Relaxed structures: In0.3125Ga0.6875As0.3125Sb0.6875/In0.0625Ga0.9375As0.125Sb0.875 on InAs(001)

Each layer is strained to the substrate's lattice, and an alloy is one quasirandom cell.

A superlattice of the two layers (As10Ga39In9Sb38), relaxed in r2SCAN:
96
Lattice="8.6069 0 0 0 8.6069 0 0 0 36.5515" pbc="T T T"
Ga 4.296 4.194 0.621
Ga 4.324 0.077 0.706
Ga 0.02 4.306 0.667
In 8.576 8.597 0.787
Sb 6.444 4.351 2.11
Sb 2.173 4.262 2.186
As 6.335 8.532 2.191
Sb 2.26 0.047 2.393
Ga 6.387 6.505 3.638
In 6.448 2.076 3.718
Ga 2.201 6.379 3.747
Ga 2.172 2.244 3.883
Sb 8.577 6.371 5.157
Sb 4.322 6.368 5.294
Sb 0.043 2.254 5.41
Sb 4.276 2.269 5.439
Ga 8.529 4.405 6.948
In 0.048 8.525 6.885
Ga 4.408 4.366 7.012
In 4.257 8.578 6.969
As 6.48 4.44 8.392
Sb 2.153 4.356 8.48
Sb 6.489 8.5 8.577
Sb 2.115 8.596 8.706
In 6.539 2.308 9.949
Ga 6.466 6.322 10.033
Ga 2.066 2.224 10.084
Ga 2.166 6.416 10.142
As 8.597 6.33 11.397
As 4.335 6.424 11.448
As 0.054 2.272 11.506
Sb 4.258 2.158 11.561
Ga 0.039 4.344 12.86
Ga 4.287 4.434 12.9
In 8.528 8.561 12.874
Ga 4.39 8.45 12.952
Sb 6.464 4.4 14.334
Sb 2.164 4.357 14.435
As 6.38 8.472 14.439
Sb 2.225 8.559 14.483
In 6.404 2.088 15.885
Ga 2.203 2.173 15.92
Ga 6.437 6.482 15.941
Ga 2.137 6.439 16.035
Sb 0.091 2.249 17.459
Sb 4.298 6.437 17.536
Sb 8.582 6.386 17.513
Sb 4.212 2.164 17.598
In 0.015 0.044 19.101
Ga 0.097 4.286 19.132
Ga 4.21 4.317 19.132
Ga 4.273 8.588 19.057
As 2.169 4.29 20.59
Sb 6.442 4.274 20.583
Sb 6.34 0.032 20.664
Sb 2.254 8.599 20.704
Ga 2.17 6.322 22.048
Ga 2.249 2.256 22.103
Ga 6.435 6.434 22.086
Ga 6.326 2.178 22.192
Sb 0.002 2.172 23.569
As 4.274 2.187 23.599
Sb 0.006 6.433 23.572
Sb 4.295 6.422 23.601
Ga 4.286 0.099 25.017
Ga 4.303 4.205 25.037
Ga 0.009 0.003 25.081
Ga 8.602 4.299 25.114
Sb 2.16 0.015 26.598
Sb 6.441 0.017 26.606
Sb 2.178 4.287 26.582
Sb 6.424 4.284 26.587
Ga 2.166 2.163 28.121
Ga 2.18 6.441 28.1
Ga 6.424 6.423 28.127
Ga 6.439 2.181 28.151
Sb 0.018 2.258 29.621
Sb 0.018 6.349 29.623
Sb 4.285 2.161 29.684
Sb 4.284 6.44 29.685
In 8.599 0.014 31.214
Ga 4.203 4.298 31.243
Ga 4.304 8.605 31.182
Ga 0.107 4.285 31.301
As 2.198 4.272 32.733
Sb 6.419 4.288 32.712
Sb 2.257 0.013 32.794
Sb 6.346 0.012 32.817
Ga 2.202 6.343 34.139
Ga 6.417 6.421 34.25
Ga 2.28 2.237 34.256
Ga 6.322 2.183 34.314
Sb 0.038 6.385 35.645
Sb 0.004 2.216 35.666
As 4.299 2.15 35.774
Sb 4.273 6.432 35.769
